Relaxed structures from a DFT study of SiH4 adsorbed on bare RuO2(110)

They can include metastable forms and reference structures, such as a clean host or a free molecule. Learned potentials proposed many of the starting structures, and made any amorphous part.

A slab (H4O72Ru36Si, net moment 5.2 μB), relaxed in rev-vdW-DF2 with the first 36 atoms held:
113
Lattice="11.316 0 0 -4.1882 10.5124 0 0 0 26.1456" pbc="T T F"
O 0 0 5.028
O 8.732 1.752 5.028
O 6.148 3.503 5.028
O 3.564 5.256 5.028
O 0.981 7.008 5.028
O -1.603 8.76 5.028
O 2.38 0.729 6.264
Ru 4.365 0.876 6.264
Ru 10.023 0.876 6.264
O 6.351 1.023 6.264
O -0.203 2.481 6.264
Ru 1.782 2.628 6.264
Ru 7.439 2.628 6.264
O 3.768 2.775 6.264
O 8.528 4.234 6.264
Ru -0.802 4.38 6.264
Ru 4.856 4.38 6.264
O 1.184 4.526 6.264
O 5.944 5.985 6.264
Ru 2.273 6.132 6.264
Ru 7.93 6.132 6.264
O -1.4 6.279 6.264
O 3.361 7.737 6.264
Ru -0.312 7.884 6.264
Ru 5.346 7.884 6.264
O 7.331 8.031 6.264
O 0.777 9.489 6.264
Ru -2.895 9.636 6.264
Ru 2.762 9.636 6.264
O 4.747 9.783 6.264
O 0 0 7.499
O 8.732 1.752 7.499
O 6.148 3.503 7.499
O 3.564 5.256 7.499
O 0.981 7.008 7.499
O -1.603 8.76 7.499
O 4.361 0.876 8.158
O 1.78 2.63 8.165
O -0.8 4.385 8.164
O 7.935 6.131 8.165
O 5.352 7.884 8.159
O 2.759 9.637 8.155
Ru 5.653 -0.001 9.376
O 1.982 0.138 9.431
O 6.752 1.61 9.428
Ru 3.068 1.754 9.375
O -0.606 1.897 9.429
O 4.17 3.361 9.429
Ru 0.472 3.523 9.394
Ru 6.152 3.5 9.45
O 8.134 3.642 9.421
O 1.581 5.12 9.437
Ru -2.082 5.248 9.394
Ru 3.566 5.253 9.448
O 5.548 5.39 9.425
O -1.002 6.864 9.43
Ru 0.979 7.009 9.448
Ru 6.652 6.998 9.38
O 2.962 7.146 9.422
O 7.735 8.617 9.44
Ru 4.052 8.759 9.365
O 0.373 8.9 9.431
O 5.148 10.371 9.434
Ru 0.002 0.001 9.451
Ru 8.732 1.751 9.451
Ru -1.604 8.756 9.455
O 4.365 0.871 10.605
O 1.776 2.634 10.608
O -0.799 4.402 10.623
O 7.933 6.114 10.626
O 5.337 7.876 10.579
O 2.75 9.632 10.598
O 0.006 0.03 11.397
O 8.741 1.766 11.384
O 6.171 3.51 11.382
O 3.579 5.228 11.389
O 1.002 7.023 11.395
O -1.589 8.755 11.404
Ru 5.321 7.892 12.45
Ru 4.37 0.908 12.487
Ru 1.794 2.61 12.491
O 7.275 8.037 12.548
Ru 2.778 9.669 12.484
O 6.345 1.022 12.626
O 3.76 2.766 12.64
O 5.92 6.021 12.602
Ru 2.312 6.092 12.648
Ru 7.878 6.13 12.567
O 3.347 7.765 12.633
Ru -0.209 7.985 12.592
Ru -2.942 9.634 12.649
O 0.821 9.56 12.594
O 4.732 9.766 12.616
O 2.402 0.713 12.668
Ru 10.021 0.888 12.694
O -0.171 2.482 12.658
Ru 7.461 2.655 12.699
Ru -0.781 4.313 12.705
O 8.568 4.258 12.688
Ru 4.883 4.379 12.685
O 1.177 4.491 12.674
O -1.325 6.291 12.944
O 8.727 1.742 13.799
O 6.161 3.514 13.809
O 3.591 5.245 13.77
O 7.09 10.479 13.773
O 1.041 7.027 13.976
O -1.76 8.571 14.06
H -0.795 4.268 14.335
H 7.907 6.337 14.402
Si -1.933 6.973 14.377
H 1.493 7.587 14.633
H -1.34 6.54 15.656

A slab (H4O72Ru36Si, net moment 7.1 μB), relaxed in vdW-DF2 with the first 36 atoms held:
113
Lattice="11.6063 0 0 -4.2956 10.7821 0 0 0 26.8164" pbc="T T F"
O 0 0 5.157
O 8.956 1.797 5.157
O 6.306 3.593 5.157
O 3.655 5.391 5.157
O 1.006 7.188 5.157
O -1.644 8.985 5.157
O 2.441 0.748 6.425
Ru 4.477 0.898 6.425
Ru 10.28 0.898 6.425
O 6.514 1.049 6.425
O -0.208 2.545 6.425
Ru 1.828 2.695 6.425
Ru 7.63 2.695 6.425
O 3.865 2.846 6.425
O 8.747 4.342 6.425
Ru -0.822 4.493 6.425
Ru 4.981 4.493 6.425
O 1.214 4.642 6.425
O 6.097 6.139 6.425
Ru 2.331 6.29 6.425
Ru 8.134 6.29 6.425
O -1.436 6.44 6.425
O 3.447 7.936 6.425
Ru -0.32 8.086 6.425
Ru 5.483 8.086 6.425
O 7.519 8.237 6.425
O 0.797 9.732 6.425
Ru -2.969 9.883 6.425
Ru 2.833 9.883 6.425
O 4.869 10.034 6.425
O 0 0 7.691
O 8.956 1.797 7.691
O 6.306 3.593 7.691
O 3.655 5.391 7.691
O 1.006 7.188 7.691
O -1.644 8.985 7.691
O 4.472 0.897 8.369
O 1.825 2.695 8.376
O -0.82 4.495 8.375
O 8.137 6.289 8.376
O 5.488 8.085 8.367
O 2.828 9.882 8.365
Ru 3.145 1.799 9.62
Ru 0.48 3.616 9.645
Ru -2.13 5.378 9.645
Ru 6.823 7.178 9.622
Ru 4.156 8.981 9.61
Ru 1.502 10.781 9.623
Ru 0.001 0.001 9.694
O 2.033 0.144 9.677
O 6.922 1.647 9.668
Ru 8.955 1.795 9.694
O -0.622 1.95 9.674
O 4.275 3.442 9.669
Ru 6.31 3.589 9.693
O 8.345 3.737 9.665
O 1.619 5.247 9.677
Ru 3.657 5.385 9.69
O 5.693 5.53 9.669
O -1.029 7.037 9.673
Ru 1.003 7.187 9.69
O 3.039 7.33 9.668
O 7.931 8.835 9.682
Ru -1.646 8.98 9.701
O 0.384 9.13 9.677
O 5.276 10.633 9.673
O 4.474 0.892 10.89
O 1.819 2.703 10.894
O -0.819 4.521 10.905
O 8.142 6.269 10.908
O 5.474 8.079 10.861
O 2.822 9.878 10.88
O -0.001 0.027 11.685
O 8.955 1.806 11.673
O 6.324 3.589 11.672
O 3.662 5.354 11.676
O 1.016 7.191 11.687
O -1.631 8.973 11.703
Ru 4.471 0.922 12.816
Ru 1.826 2.678 12.815
Ru 5.454 8.088 12.774
Ru 2.846 9.906 12.807
O 6.075 6.161 12.925
Ru 8.066 6.277 12.859
Ru -0.212 8.182 12.912
O 7.458 8.239 12.882
O 0.832 9.79 12.932
O 2.45 0.729 12.998
Ru 10.264 0.904 13.035
O 6.5 1.035 12.973
O -0.192 2.55 12.998
Ru 7.644 2.706 13.038
O 3.846 2.821 12.98
O 8.778 4.361 13.027
Ru 5.002 4.472 13.02
O 1.204 4.608 13.036
Ru 2.38 6.238 12.985
O 3.435 7.952 12.962
Ru -3.033 9.884 12.983
O 4.845 10.01 12.958
Ru -0.811 4.426 13.08
O -1.391 6.471 13.391
O 3.698 5.38 14.126
O 7.26 10.761 14.131
O 8.945 1.785 14.173
O 6.318 3.589 14.164
O 1.079 7.204 14.342
O -1.789 8.791 14.447
H -0.825 4.348 14.712
H 8.206 6.643 14.839
Si -1.956 7.205 14.83
H 1.534 7.766 14.991
H -1.324 6.791 16.083

A slab (H4O72Ru36Si, net moment 6.8 μB), relaxed in RPBE with the first 36 atoms held:
113
Lattice="11.4398 0 0 -4.234 10.6274 0 0 0 26.4316" pbc="T T F"
O 0 0 5.083
O 8.827 1.771 5.083
O 6.216 3.542 5.083
O 3.603 5.314 5.083
O 0.991 7.085 5.083
O -1.621 8.856 5.083
O 2.406 0.737 6.332
Ru 4.413 0.885 6.332
Ru 10.133 0.885 6.332
O 6.421 1.034 6.332
O -0.205 2.508 6.332
Ru 1.801 2.656 6.332
Ru 7.521 2.656 6.332
O 3.809 2.805 6.332
O 8.622 4.28 6.332
Ru -0.81 4.428 6.332
Ru 4.909 4.428 6.332
O 1.196 4.576 6.332
O 6.009 6.051 6.332
Ru 2.297 6.199 6.332
Ru 8.017 6.199 6.332
O -1.415 6.348 6.332
O 3.398 7.822 6.332
Ru -0.315 7.97 6.332
Ru 5.404 7.97 6.332
O 7.411 8.119 6.332
O 0.786 9.593 6.332
Ru -2.927 9.741 6.332
Ru 2.793 9.741 6.332
O 4.799 9.889 6.332
O 0 0 7.581
O 8.827 1.771 7.581
O 6.216 3.542 7.581
O 3.603 5.314 7.581
O 0.991 7.085 7.581
O -1.621 8.856 7.581
O 4.409 0.885 8.246
O 5.411 7.97 8.246
O 2.789 9.742 8.243
O 1.801 2.657 8.252
O -0.809 4.433 8.251
O 8.021 6.2 8.254
Ru 5.716 0 9.48
O 2.004 0.139 9.541
O 6.826 1.629 9.533
Ru 3.102 1.774 9.478
O -0.614 1.918 9.535
O 4.216 3.399 9.536
Ru 0.473 3.564 9.498
O 8.223 3.682 9.528
O 1.597 5.178 9.544
Ru -2.102 5.304 9.501
O 5.608 5.448 9.533
O -1.012 6.939 9.539
Ru 6.728 7.073 9.485
O 2.993 7.224 9.531
O 7.822 8.711 9.549
Ru 4.097 8.854 9.468
O 0.377 8.997 9.54
O 5.205 10.485 9.539
Ru 0.003 0.001 9.559
Ru 8.828 1.771 9.559
Ru 6.22 3.539 9.559
Ru 3.604 5.311 9.557
Ru 0.989 7.087 9.558
Ru -1.62 8.851 9.569
O 4.413 0.882 10.728
O 1.794 2.664 10.73
O -0.809 4.448 10.734
O 5.396 7.962 10.701
O 2.782 9.739 10.72
O 8.022 6.179 10.752
O 0.004 0.027 11.529
O 8.831 1.785 11.515
O 6.238 3.547 11.515
O 3.612 5.287 11.524
O 1.005 7.099 11.533
O -1.6 8.846 11.546
Ru 4.412 0.913 12.623
Ru 1.81 2.637 12.624
Ru 5.377 7.976 12.584
Ru 2.805 9.77 12.617
Ru 7.959 6.2 12.716
Ru -0.205 8.07 12.746
O 7.347 8.126 12.705
O 2.423 0.723 12.821
O 6.407 1.022 12.788
O -0.177 2.508 12.819
O 3.797 2.785 12.795
Ru 4.936 4.42 12.837
O 1.19 4.534 12.848
O 5.986 6.087 12.763
Ru 2.344 6.155 12.811
O 3.387 7.848 12.789
Ru -2.988 9.744 12.803
O 0.825 9.659 12.751
O 4.774 9.867 12.774
Ru 10.119 0.895 12.85
Ru 7.541 2.677 12.861
Ru -0.789 4.35 12.882
O 8.663 4.303 12.859
O -1.338 6.357 13.139
O 3.637 5.301 13.925
O 7.161 10.606 13.926
O 8.818 1.76 13.974
O 6.23 3.543 13.966
O 1.064 7.101 14.163
O -1.79 8.672 14.255
H -0.796 4.291 14.498
H 7.989 6.43 14.56
Si -1.973 7.067 14.552
H 1.531 7.687 14.782
H -1.423 6.625 15.851
